Relaxed structures from a DFT study of these cases:
- RuO4 adsorbed on a full inhibitor layer of ethanol (bound by EtOH → C2H5O* + ½ H2; 5.7 per nm²) on bare Ru(0001)
- the reaction RuO4 → RuO3* + O* at a full inhibitor layer of ethanol (bound by EtOH → C2H5O* + ½ H2; 5.7 per nm²) on bare Ru(0001)
- RuO4 adsorbed on a full inhibitor layer of ethanol (bound by EtOH → C2H5O* + ½ H2; 5.7 per nm²), less one molecule per cell, on bare Ru(0001)
- the reaction RuO4 → RuO3* + O* at a full inhibitor layer of ethanol (bound by EtOH → C2H5O* + ½ H2; 5.7 per nm²), less one molecule per cell, on bare Ru(0001)

They can include metastable forms and reference structures, such as a clean host or a free molecule. Learned potentials proposed many of the starting structures, and made any amorphous part.

A slab (C16H40O12Ru101), relaxed in r2SCAN+rVV10 with the first 50 atoms held:
169
Lattice="13.485 0 0 -6.7425 11.6784 0 0 0 25" pbc="T T F"
Ru 0 1.557 6
Ru 2.697 1.557 6
Ru 5.394 1.557 6
Ru 8.091 1.557 6
Ru 10.788 1.557 6
Ru -1.349 3.893 6
Ru 1.348 3.893 6
Ru 4.045 3.893 6
Ru 6.742 3.893 6
Ru 9.439 3.893 6
Ru -2.697 6.229 6
Ru 0 6.229 6
Ru 2.697 6.229 6
Ru 5.394 6.229 6
Ru 8.091 6.229 6
Ru -4.046 8.564 6
Ru -1.349 8.564 6
Ru 1.348 8.564 6
Ru 4.045 8.564 6
Ru 6.742 8.564 6
Ru -5.394 10.9 6
Ru -2.697 10.9 6
Ru 0 10.9 6
Ru 2.697 10.9 6
Ru 5.394 10.9 6
Ru 1.348 0.779 8.126
Ru 4.045 0.779 8.126
Ru 6.742 0.779 8.126
Ru 9.439 0.779 8.126
Ru 12.136 0.779 8.126
Ru 0 3.114 8.126
Ru 2.697 3.114 8.126
Ru 5.394 3.114 8.126
Ru 8.091 3.114 8.126
Ru 10.788 3.114 8.126
Ru -1.349 5.45 8.126
Ru 1.348 5.45 8.126
Ru 4.045 5.45 8.126
Ru 6.742 5.45 8.126
Ru 9.439 5.45 8.126
Ru -2.697 7.786 8.126
Ru 0 7.786 8.126
Ru 2.697 7.786 8.126
Ru 5.394 7.786 8.126
Ru 8.091 7.786 8.126
Ru -4.046 10.121 8.126
Ru -1.349 10.121 8.126
Ru 1.348 10.121 8.126
Ru 4.045 10.121 8.126
Ru 6.742 10.121 8.126
Ru 0.02 1.544 10.241
Ru 2.679 1.545 10.244
Ru 8.093 1.575 10.243
Ru 10.784 1.554 10.236
Ru -1.351 3.901 10.241
Ru 4.05 3.9 10.232
Ru 0.009 6.229 10.224
Ru -4.063 8.56 10.243
Ru -1.329 8.563 10.246
Ru 6.739 8.58 10.216
Ru -2.684 10.913 10.245
Ru 0.001 10.893 10.246
Ru 2.702 10.894 10.234
Ru 5.4 1.552 10.263
Ru 1.35 3.896 10.272
Ru 6.754 3.886 10.277
Ru 9.425 3.903 10.285
Ru -2.704 6.216 10.27
Ru 2.701 6.218 10.255
Ru 5.404 6.219 10.276
Ru 8.096 6.239 10.27
Ru 1.342 8.568 10.264
Ru 4.044 8.569 10.26
Ru -5.396 10.909 10.282
Ru 5.389 10.884 10.263
Ru 6.781 0.737 12.3
Ru 9.394 0.736 12.271
Ru 4.04 0.829 12.305
Ru 12.141 0.805 12.278
Ru -0.031 3.079 12.294
Ru 2.733 3.105 12.289
Ru 5.337 3.111 12.299
Ru 10.829 3.08 12.291
Ru -1.296 5.471 12.288
Ru 1.352 5.454 12.323
Ru 4.025 5.488 12.294
Ru 5.289 7.724 12.321
Ru -2.704 7.831 12.281
Ru 0.023 7.751 12.315
Ru 2.729 7.773 12.285
Ru -3.961 10.121 12.291
Ru -1.375 10.082 12.299
Ru 1.348 10.14 12.314
Ru 6.729 10.189 12.335
Ru 1.342 0.726 12.394
Ru 8.07 3.079 12.371
Ru 6.709 5.413 12.364
Ru 9.532 5.422 12.387
Ru 8.135 7.79 12.357
Ru 4.029 10.113 12.355
O 6.66 8.579 13.453
O 12.137 2.277 13.836
O -0.009 6.188 13.832
O 3.97 2.393 13.87
O -2.624 9.351 13.858
O 1.458 11.671 13.876
O 8.108 2.994 14.32
O 9.671 5.281 14.348
O 6.695 5.61 14.339
O 4.304 10.115 14.304
O 1.371 0.705 14.365
Ru 8.299 6.451 14.556
H 4.072 8.082 14.67
H 6.163 3.445 14.791
H 6.625 11.018 14.838
H -5.218 10.372 14.854
H 2.671 4.446 15.047
H 6.637 1.767 15.081
C 6.986 2.812 15.141
C -5.816 11.266 15.105
H -1.496 11.442 15.056
C 8.703 0.103 15.224
C 3.992 9.061 15.183
H 2.95 11.323 15.216
H -3.25 11.501 15.246
C 12.11 2.087 15.261
C 3.719 2.589 15.268
H 4.418 4.644 15.301
C -0.035 6.11 15.261
C -2.43 9.523 15.268
H 11.785 1.055 15.443
H 8.821 1.169 15.424
H 2.817 2.02 15.503
H 10.175 3.001 15.5
H 0.126 5.06 15.533
H 2.02 6.691 15.516
H 0.869 8.032 15.513
H -1.504 8.998 15.535
H 2.944 9.151 15.508
H -0.342 2.185 15.605
C 3.539 4.055 15.586
H -1.04 6.403 15.585
O 8.452 7.76 15.628
C -2.344 10.994 15.581
H 4.563 2.162 15.818
H -1.967 4.101 15.751
C 1.027 7.004 15.847
H -3.272 9.044 15.773
C 11.183 3.077 15.913
H 0.739 10.135 15.87
H 5.955 8.899 16.054
C 1.053 11.118 16.231
H 6.905 0.031 16.437
C 4.927 9.078 16.375
C 7.318 3.183 16.575
H 7.658 4.22 16.62
C -5.722 11.513 16.602
H 3.372 4.185 16.659
H -2.222 11.155 16.655
H 2.036 0.111 16.887
H 0.346 0.631 16.922
H 0.994 6.977 16.938
H 4.878 10.046 16.882
H 8.105 2.545 16.984
H 11.142 2.89 16.99
H 4.644 8.299 17.088
H -5.988 10.599 17.135
H 6.431 3.083 17.207
H 1.594 10.978 17.17

A slab (C16H40O12Ru101), relaxed in r2SCAN+rVV10 with the first 50 atoms held:
169
Lattice="13.485 0 0 -6.7425 11.6784 0 0 0 25" pbc="T T F"
Ru 0 1.557 6
Ru 2.697 1.557 6
Ru 5.394 1.557 6
Ru 8.091 1.557 6
Ru 10.788 1.557 6
Ru -1.349 3.893 6
Ru 1.348 3.893 6
Ru 4.045 3.893 6
Ru 6.742 3.893 6
Ru 9.439 3.893 6
Ru -2.697 6.229 6
Ru 0 6.229 6
Ru 2.697 6.229 6
Ru 5.394 6.229 6
Ru 8.091 6.229 6
Ru -4.046 8.564 6
Ru -1.349 8.564 6
Ru 1.348 8.564 6
Ru 4.045 8.564 6
Ru 6.742 8.564 6
Ru -5.394 10.9 6
Ru -2.697 10.9 6
Ru 0 10.9 6
Ru 2.697 10.9 6
Ru 5.394 10.9 6
Ru 1.348 0.779 8.126
Ru 4.045 0.779 8.126
Ru 6.742 0.779 8.126
Ru 9.439 0.779 8.126
Ru 12.136 0.779 8.126
Ru 0 3.114 8.126
Ru 2.697 3.114 8.126
Ru 5.394 3.114 8.126
Ru 8.091 3.114 8.126
Ru 10.788 3.114 8.126
Ru -1.349 5.45 8.126
Ru 1.348 5.45 8.126
Ru 4.045 5.45 8.126
Ru 6.742 5.45 8.126
Ru 9.439 5.45 8.126
Ru -2.697 7.786 8.126
Ru 0 7.786 8.126
Ru 2.697 7.786 8.126
Ru 5.394 7.786 8.126
Ru 8.091 7.786 8.126
Ru -4.046 10.121 8.126
Ru -1.349 10.121 8.126
Ru 1.348 10.121 8.126
Ru 4.045 10.121 8.126
Ru 6.742 10.121 8.126
Ru 0.019 1.551 10.238
Ru 2.683 1.551 10.241
Ru 4.054 3.908 10.242
Ru -0.001 6.225 10.23
Ru 8.096 6.235 10.25
Ru -4.057 8.556 10.243
Ru -1.331 8.565 10.248
Ru 4.052 8.577 10.249
Ru -2.691 10.906 10.249
Ru -0.002 10.898 10.245
Ru 2.715 10.893 10.24
Ru 5.405 1.552 10.254
Ru 8.088 1.57 10.257
Ru 10.777 1.558 10.252
Ru -1.354 3.907 10.253
Ru 1.352 3.902 10.272
Ru 6.737 3.885 10.252
Ru 9.438 3.888 10.265
Ru -2.7 6.212 10.289
Ru 2.699 6.218 10.26
Ru 5.386 6.23 10.258
Ru 1.347 8.563 10.263
Ru 6.743 8.556 10.262
Ru -5.387 10.909 10.265
Ru 5.389 10.893 10.267
Ru 6.779 0.747 12.318
Ru 4.051 0.827 12.297
Ru 9.391 0.765 12.305
Ru 12.116 0.825 12.279
Ru -0.027 3.08 12.291
Ru 2.734 3.108 12.291
Ru 5.345 3.098 12.316
Ru 10.836 3.095 12.323
Ru 8.073 3.158 12.327
Ru 6.768 5.435 12.307
Ru 9.421 5.439 12.329
Ru -1.328 5.473 12.327
Ru 1.356 5.454 12.327
Ru 4.039 5.466 12.294
Ru -2.719 7.818 12.297
Ru 0.023 7.764 12.314
Ru 2.73 7.788 12.293
Ru 5.409 7.759 12.301
Ru 8.075 7.779 12.298
Ru -4.001 10.086 12.292
Ru -1.381 10.086 12.308
Ru 1.333 10.143 12.293
Ru 6.77 10.097 12.3
Ru 1.344 0.738 12.355
Ru 4.065 10.102 12.354
O -1.287 2.343 13.844
O 0.013 6.244 13.817
O -2.655 9.322 13.848
O 1.356 11.626 13.842
O 4.001 2.374 13.868
O 7.968 4.657 13.864
H 7.26 10.208 14.231
O 1.318 0.472 14.335
H 3.24 8.069 14.371
H 5.034 8.124 14.422
O 4.08 9.969 14.356
H 6.122 11.516 14.716
C 4.108 8.674 14.793
C -6.314 11.204 14.816
H 2.56 4.307 15.103
C -0.057 6.297 15.249
H 6.654 6.624 15.205
C -1.117 2.408 15.269
C 3.77 2.541 15.273
H 4.294 4.637 15.274
C 7.618 4.701 15.253
C -2.524 9.388 15.273
H -1.541 11.291 15.253
C 1.33 11.572 15.273
H 8.258 2.015 15.442
H 6.677 4.15 15.369
H 1.039 8.137 15.417
H -3.302 11.384 15.379
H 6.595 1.433 15.477
H -0.152 1.945 15.493
H 2.921 1.901 15.532
H -1.072 3.464 15.538
O 10.586 4.986 15.479
H -1.034 6.72 15.495
H 8.4 6.684 15.515
C 3.477 3.985 15.606
H -0.022 5.269 15.618
H 2.026 6.673 15.597
H -1.63 8.82 15.551
H 0.65 10.761 15.558
H 2.339 11.311 15.602
H 11.13 0.685 15.65
H 10.29 2.249 15.731
C 7.48 6.128 15.723
H -3.389 8.88 15.711
C -2.422 10.828 15.707
C 7.612 1.22 15.815
H 4.659 2.184 15.803
H 8.399 4.18 15.808
C 1.058 7.122 15.827
C 11.22 1.728 15.966
C 4.063 8.558 16.306
C -6.023 10.828 16.258
H -5.029 10.395 16.366
H 4.121 7.514 16.617
H 6.729 10.105 16.615
H 3.348 4.105 16.685
H 3.135 8.988 16.687
H 4.9 9.101 16.744
H 7.299 6.15 16.8
H -2.339 10.896 16.795
H 0.659 0.043 16.884
H 7.638 1.234 16.907
H 0.945 7.174 16.912
H 11.368 1.763 17.048
Ru -2.777 5.282 17.171
O -2.78 6.971 17.438
O -1.313 4.595 17.726
O 9.372 4.547 17.938

A slab (C16H40O12Ru101), relaxed in r2SCAN+rVV10 with the first 50 atoms held:
169
Lattice="13.485 0 0 -6.7425 11.6784 0 0 0 25" pbc="T T F"
Ru 0 1.557 6
Ru 2.697 1.557 6
Ru 5.394 1.557 6
Ru 8.091 1.557 6
Ru 10.788 1.557 6
Ru -1.349 3.893 6
Ru 1.348 3.893 6
Ru 4.045 3.893 6
Ru 6.742 3.893 6
Ru 9.439 3.893 6
Ru -2.697 6.229 6
Ru 0 6.229 6
Ru 2.697 6.229 6
Ru 5.394 6.229 6
Ru 8.091 6.229 6
Ru -4.046 8.564 6
Ru -1.349 8.564 6
Ru 1.348 8.564 6
Ru 4.045 8.564 6
Ru 6.742 8.564 6
Ru -5.394 10.9 6
Ru -2.697 10.9 6
Ru 0 10.9 6
Ru 2.697 10.9 6
Ru 5.394 10.9 6
Ru 1.348 0.779 8.126
Ru 4.045 0.779 8.126
Ru 6.742 0.779 8.126
Ru 9.439 0.779 8.126
Ru 12.136 0.779 8.126
Ru 0 3.114 8.126
Ru 2.697 3.114 8.126
Ru 5.394 3.114 8.126
Ru 8.091 3.114 8.126
Ru 10.788 3.114 8.126
Ru -1.349 5.45 8.126
Ru 1.348 5.45 8.126
Ru 4.045 5.45 8.126
Ru 6.742 5.45 8.126
Ru 9.439 5.45 8.126
Ru -2.697 7.786 8.126
Ru 0 7.786 8.126
Ru 2.697 7.786 8.126
Ru 5.394 7.786 8.126
Ru 8.091 7.786 8.126
Ru -4.046 10.121 8.126
Ru -1.349 10.121 8.126
Ru 1.348 10.121 8.126
Ru 4.045 10.121 8.126
Ru 6.742 10.121 8.126
Ru 0.02 1.55 10.238
Ru 2.681 1.551 10.242
Ru 4.054 3.906 10.239
Ru 0.001 6.226 10.23
Ru 8.097 6.236 10.246
Ru -4.053 8.552 10.238
Ru -1.331 8.564 10.248
Ru -0.004 10.899 10.245
Ru 2.717 10.888 10.245
Ru 5.404 1.553 10.254
Ru 8.089 1.572 10.261
Ru 10.78 1.557 10.251
Ru -1.354 3.904 10.25
Ru 1.354 3.902 10.273
Ru 6.736 3.885 10.251
Ru 9.441 3.887 10.265
Ru -2.698 6.212 10.284
Ru 2.699 6.222 10.267
Ru 5.384 6.228 10.256
Ru 1.344 8.565 10.264
Ru 4.056 8.576 10.254
Ru 6.743 8.556 10.258
Ru -5.387 10.907 10.266
Ru -2.691 10.906 10.25
Ru 5.387 10.89 10.27
Ru 4.049 0.826 12.297
Ru 6.78 0.75 12.314
Ru 9.39 0.766 12.302
Ru 12.126 0.826 12.281
Ru -0.025 3.079 12.289
Ru 2.737 3.108 12.291
Ru 5.344 3.1 12.316
Ru 10.839 3.092 12.324
Ru 8.076 3.156 12.326
Ru 6.772 5.44 12.3
Ru 9.418 5.436 12.322
Ru -1.327 5.469 12.322
Ru 1.354 5.452 12.327
Ru 4.04 5.473 12.297
Ru 5.411 7.742 12.294
Ru -2.716 7.816 12.294
Ru 0.021 7.761 12.317
Ru 2.735 7.787 12.301
Ru 8.068 7.78 12.296
Ru -4 10.085 12.282
Ru -1.379 10.083 12.312
Ru 1.32 10.146 12.291
Ru 6.756 10.107 12.298
Ru 1.348 0.726 12.364
Ru 4.052 10.097 12.36
O -1.269 2.325 13.833
O -0.004 6.229 13.817
O 1.352 11.656 13.845
O 3.997 2.374 13.868
O 8.004 4.729 13.864
O -2.652 9.319 13.857
O 1.306 0.472 14.346
H 2.895 8.275 14.331
O 4.017 10.043 14.344
H 6.687 10.548 14.301
H -5.072 10.136 14.616
H 5.291 7.669 14.69
C -5.837 10.909 14.816
H 7.39 7.109 14.97
C 3.56 8.916 15
H 2.566 4.327 15.097
C 7.724 4.997 15.246
C -0.155 6.237 15.246
C 8.066 0.038 15.275
H 6.589 1.593 15.35
H 8.254 2.171 15.298
C -1.092 2.295 15.26
C 3.747 2.539 15.271
H 4.304 4.624 15.272
C -2.533 9.377 15.284
H -1.534 11.273 15.27
H -0.12 1.831 15.44
H 6.669 4.753 15.419
H -1.169 6.588 15.447
H 9.067 6.664 15.355
H -3.287 11.387 15.432
H 11.221 0.512 15.504
H 2.884 1.912 15.514
C 4.678 8.045 15.527
H 0.789 8.139 15.533
H -1.071 3.33 15.6
C 3.476 3.987 15.602
O 10.641 4.737 15.623
H -0.073 5.2 15.587
C 8.02 6.442 15.571
H -1.654 8.79 15.569
H 0.649 10.927 15.625
H 2.334 11.495 15.627
C 7.601 1.402 15.717
H 10.318 2.035 15.678
H 1.877 6.749 15.721
H -3.414 8.89 15.716
C -2.41 10.811 15.734
H 4.622 2.167 15.812
H 8.342 4.33 15.849
H 2.882 9.21 15.818
C 11.263 1.534 15.895
C 0.866 7.115 15.91
H 4.293 7.177 16.069
H 5.328 8.621 16.187
C -6.143 10.919 16.305
H 6.447 11.496 16.533
H 7.832 6.639 16.63
H 3.346 4.109 16.681
H 7.201 9.897 16.663
H 7.614 1.49 16.806
H -2.304 10.862 16.82
H -5.296 11.355 16.84
H 11.393 1.504 16.979
H 0.687 7.121 16.988
Ru -2.708 5.066 17.307
O -2.534 6.754 17.524
O -1.321 4.251 17.88
O 9.36 4.503 18.072

A slab (C16H40O12Ru101), relaxed in r2SCAN+rVV10 with the first 50 atoms held:
169
Lattice="13.485 0 0 -6.7425 11.6784 0 0 0 25" pbc="T T F"
Ru 0 1.557 6
Ru 2.697 1.557 6
Ru 5.394 1.557 6
Ru 8.091 1.557 6
Ru 10.788 1.557 6
Ru -1.349 3.893 6
Ru 1.348 3.893 6
Ru 4.045 3.893 6
Ru 6.742 3.893 6
Ru 9.439 3.893 6
Ru -2.697 6.229 6
Ru 0 6.229 6
Ru 2.697 6.229 6
Ru 5.394 6.229 6
Ru 8.091 6.229 6
Ru -4.046 8.564 6
Ru -1.349 8.564 6
Ru 1.348 8.564 6
Ru 4.045 8.564 6
Ru 6.742 8.564 6
Ru -5.394 10.9 6
Ru -2.697 10.9 6
Ru 0 10.9 6
Ru 2.697 10.9 6
Ru 5.394 10.9 6
Ru 1.348 0.779 8.126
Ru 4.045 0.779 8.126
Ru 6.742 0.779 8.126
Ru 9.439 0.779 8.126
Ru 12.136 0.779 8.126
Ru 0 3.114 8.126
Ru 2.697 3.114 8.126
Ru 5.394 3.114 8.126
Ru 8.091 3.114 8.126
Ru 10.788 3.114 8.126
Ru -1.349 5.45 8.126
Ru 1.348 5.45 8.126
Ru 4.045 5.45 8.126
Ru 6.742 5.45 8.126
Ru 9.439 5.45 8.126
Ru -2.697 7.786 8.126
Ru 0 7.786 8.126
Ru 2.697 7.786 8.126
Ru 5.394 7.786 8.126
Ru 8.091 7.786 8.126
Ru -4.046 10.121 8.126
Ru -1.349 10.121 8.126
Ru 1.348 10.121 8.126
Ru 4.045 10.121 8.126
Ru 6.742 10.121 8.126
Ru 0.012 1.565 10.234
Ru 2.691 1.559 10.243
Ru 8.084 1.56 10.244
Ru -1.368 3.909 10.242
Ru 4.051 3.904 10.248
Ru 9.43 3.897 10.242
Ru -0.005 6.231 10.221
Ru 8.093 6.187 10.246
Ru -4.016 8.571 10.237
Ru -1.341 8.567 10.25
Ru 4.054 8.571 10.228
Ru 6.711 8.575 10.244
Ru -0.009 10.905 10.233
Ru 2.711 10.901 10.237
Ru 5.397 1.559 10.256
Ru 10.777 1.561 10.262
Ru 1.354 3.899 10.276
Ru 6.738 3.893 10.259
Ru -2.72 6.227 10.267
Ru 2.698 6.224 10.261
Ru 5.398 6.233 10.283
Ru 1.341 8.557 10.267
Ru -5.395 10.908 10.267
Ru -2.688 10.904 10.262
Ru 5.396 10.899 10.294
Ru 8.069 7.809 12.193
Ru 6.767 0.748 12.305
Ru 1.304 0.791 12.309
Ru 4.025 0.812 12.306
Ru 9.397 0.755 12.298
Ru 12.105 0.811 12.284
Ru -0.046 3.121 12.294
Ru 2.718 3.095 12.302
Ru 5.348 3.117 12.317
Ru 8.093 3.144 12.294
Ru 10.839 3.101 12.297
Ru 4.014 5.426 12.3
Ru -1.31 5.474 12.288
Ru 1.349 5.467 12.317
Ru 0.024 7.75 12.31
Ru 2.733 7.801 12.296
Ru -4.051 10.137 12.31
Ru -1.38 10.094 12.311
Ru 4.041 10.096 12.313
Ru 1.324 10.165 12.279
Ru 6.69 5.441 12.426
Ru 5.391 7.783 12.421
Ru 6.791 10.194 12.447
Ru 9.464 5.484 12.467
Ru -2.716 7.793 12.466
O -0.003 6.158 13.849
O 3.977 8.603 13.848
O -5.322 9.24 13.802
O 4.03 2.328 13.88
O -1.405 2.586 13.92
O 8.141 4.492 13.87
O 6.756 6.998 13.863
O 1.346 11.604 13.871
O 0.338 0.057 14.006
O -3.764 6.845 13.982
O -2.33 9.253 13.956
Ru 8.249 7.684 14.972
H -4.606 11.47 14.988
H 9.895 1.771 15.084
C 11.682 2.933 15.241
H 2.328 3.91 15.21
H 11.202 3.921 15.225
H -0.761 8.818 15.213
C -5.674 11.548 15.221
C 3.853 2.403 15.291
C 8.225 4.434 15.291
C 0.055 5.946 15.258
C 4.028 8.579 15.275
C -1.848 8.963 15.261
C 1.275 11.358 15.273
H 3.968 4.549 15.37
H 0.172 4.87 15.423
H 2.142 6.393 15.384
H 6.083 9.144 15.434
H 0.744 10.41 15.422
H 4.963 10.506 15.374
H 6.319 0.938 15.486
H 6.274 3.589 15.466
H 3.18 1.595 15.587
H 8.798 3.542 15.554
H 8.798 5.302 15.641
H 4.212 7.543 15.583
H -2.304 8.021 15.589
H 3.042 8.881 15.641
H 0.986 1.968 15.691
C 3.297 3.748 15.692
H 6.321 5.344 15.701
H -0.906 6.256 15.685
H 1.087 7.781 15.676
H -5.967 10.6 15.677
H 2.298 11.241 15.651
H 11.248 0.908 15.808
C 10.742 1.874 15.768
H 4.818 2.224 15.773
C 5.108 9.499 15.774
H -1.905 11.045 15.786
H 7.842 1.74 15.873
H -0.911 3.004 15.87
C 6.846 4.409 15.902
C 1.208 6.71 15.855
C 7.291 0.805 15.963
C 0.8 1.008 16.177
C -2.221 10.087 16.203
H -3.301 10.108 16.358
H -0.232 0.987 16.527
O 8.295 7.734 16.652
H 10.374 2.125 16.767
H 3.173 3.806 16.777
H 1.274 6.535 16.931
H 5.116 9.534 16.866
H 7.139 0.584 17.023
H 1.455 0.922 17.049
H 6.913 4.263 16.983
H -1.737 9.948 17.173

A slab (C16H40O8Ru100), relaxed in r2SCAN+rVV10 with the first 50 atoms held:
164
Lattice="13.485 0 0 -6.7425 11.6784 0 0 0 25" pbc="T T F"
Ru 0 1.557 6
Ru 2.697 1.557 6
Ru 5.394 1.557 6
Ru 8.091 1.557 6
Ru 10.788 1.557 6
Ru -1.349 3.893 6
Ru 1.348 3.893 6
Ru 4.045 3.893 6
Ru 6.742 3.893 6
Ru 9.439 3.893 6
Ru -2.697 6.229 6
Ru 0 6.229 6
Ru 2.697 6.229 6
Ru 5.394 6.229 6
Ru 8.091 6.229 6
Ru -4.046 8.564 6
Ru -1.349 8.564 6
Ru 1.348 8.564 6
Ru 4.045 8.564 6
Ru 6.742 8.564 6
Ru -5.394 10.9 6
Ru -2.697 10.9 6
Ru 0 10.9 6
Ru 2.697 10.9 6
Ru 5.394 10.9 6
Ru 1.348 0.779 8.126
Ru 4.045 0.779 8.126
Ru 6.742 0.779 8.126
Ru 9.439 0.779 8.126
Ru 12.136 0.779 8.126
Ru 0 3.114 8.126
Ru 2.697 3.114 8.126
Ru 5.394 3.114 8.126
Ru 8.091 3.114 8.126
Ru 10.788 3.114 8.126
Ru -1.349 5.45 8.126
Ru 1.348 5.45 8.126
Ru 4.045 5.45 8.126
Ru 6.742 5.45 8.126
Ru 9.439 5.45 8.126
Ru -2.697 7.786 8.126
Ru 0 7.786 8.126
Ru 2.697 7.786 8.126
Ru 5.394 7.786 8.126
Ru 8.091 7.786 8.126
Ru -4.046 10.121 8.126
Ru -1.349 10.121 8.126
Ru 1.348 10.121 8.126
Ru 4.045 10.121 8.126
Ru 6.742 10.121 8.126
Ru 0.017 1.556 10.236
Ru -1.358 3.907 10.246
Ru 4.05 3.9 10.246
Ru -0.001 6.223 10.223
Ru 8.097 6.24 10.245
Ru -4.06 8.555 10.241
Ru -1.331 8.566 10.247
Ru 4.048 8.566 10.218
Ru -0.007 10.902 10.244
Ru 2.715 10.898 10.249
Ru 2.682 1.554 10.251
Ru 5.405 1.553 10.255
Ru 8.084 1.572 10.266
Ru 10.775 1.562 10.254
Ru 1.357 3.9 10.276
Ru 6.734 3.888 10.258
Ru 9.437 3.891 10.254
Ru -2.698 6.216 10.271
Ru 2.696 6.223 10.265
Ru 5.394 6.23 10.273
Ru 1.341 8.558 10.274
Ru 6.744 8.558 10.265
Ru -5.391 10.905 10.258
Ru -2.689 10.91 10.251
Ru 5.385 10.893 10.273
Ru 1.312 0.724 12.335
Ru 9.397 0.746 12.314
Ru 4.044 0.824 12.305
Ru 6.77 0.751 12.326
Ru 12.097 0.81 12.276
Ru -0.027 3.088 12.289
Ru 2.718 3.096 12.307
Ru 5.349 3.103 12.316
Ru 10.833 3.101 12.314
Ru 8.083 3.157 12.321
Ru 4.034 5.44 12.297
Ru 6.775 5.446 12.318
Ru 9.419 5.44 12.313
Ru -1.337 5.465 12.311
Ru 1.349 5.456 12.326
Ru -2.718 7.816 12.289
Ru 0.02 7.751 12.317
Ru 2.738 7.798 12.307
Ru 5.4 7.789 12.328
Ru 8.059 7.794 12.301
Ru -4.008 10.086 12.286
Ru -1.382 10.085 12.312
Ru 4.053 10.084 12.318
Ru 1.328 10.152 12.289
Ru 6.805 10.164 12.331
O -0.027 6.173 13.843
O 4.06 8.538 13.846
O 4.024 2.332 13.881
O -1.322 2.419 13.856
O 8.124 4.726 13.877
O -2.625 9.298 13.878
O 1.376 11.62 13.87
O -6.225 11.407 14.06
H -4.324 11.134 14.81
C -5.366 10.958 15.104
H 2.273 3.859 15.227
H -5.483 9.874 15.228
H -1.244 10.957 15.225
C 3.83 2.384 15.288
C -1.328 2.556 15.268
C 8.171 4.987 15.274
C -0.018 6.039 15.261
H -1.509 8.394 15.324
C 4.133 8.428 15.265
C -2.327 9.119 15.258
C 1.45 11.521 15.287
H 3.899 4.532 15.387
H 6.113 5.558 15.406
H 8.555 6.007 15.409
H 2.033 6.584 15.449
H 6.27 8.398 15.369
H 5.561 10.015 15.423
H 10.213 1.715 15.483
H -1.644 3.577 15.513
H 0.149 4.982 15.494
H 4.038 7.365 15.519
H 11.529 0.535 15.579
H 6.576 1.2 15.634
H 3.16 1.565 15.564
H 8.157 1.974 15.567
H -0.303 2.413 15.624
H -1.013 6.316 15.631
H 0.916 7.946 15.581
H 0.892 10.631 15.598
H 2.501 11.372 15.56
C 3.247 3.715 15.705
H 6.406 3.841 15.712
H 8.889 4.291 15.726
H -3.21 8.681 15.743
H 3.273 8.961 15.686
H 4.795 2.208 15.777
C 5.439 8.986 15.767
C 7.624 1.089 15.921
C 11.218 1.542 15.87
C 6.795 4.847 15.881
C 1.069 6.898 15.853
C -1.914 10.425 15.906
H -2.764 11.076 16.111
H 1.208 1.07 16.301
C -5.672 11.67 16.406
H 6.786 11.487 16.721
H 3.127 3.757 16.791
H -1.388 10.24 16.847
H 1.091 6.805 16.942
H 5.473 8.964 16.86
H 7.691 1.04 17.011
H 11.198 1.614 16.961
H 6.822 5.042 16.957
H -5.004 11.315 17.196
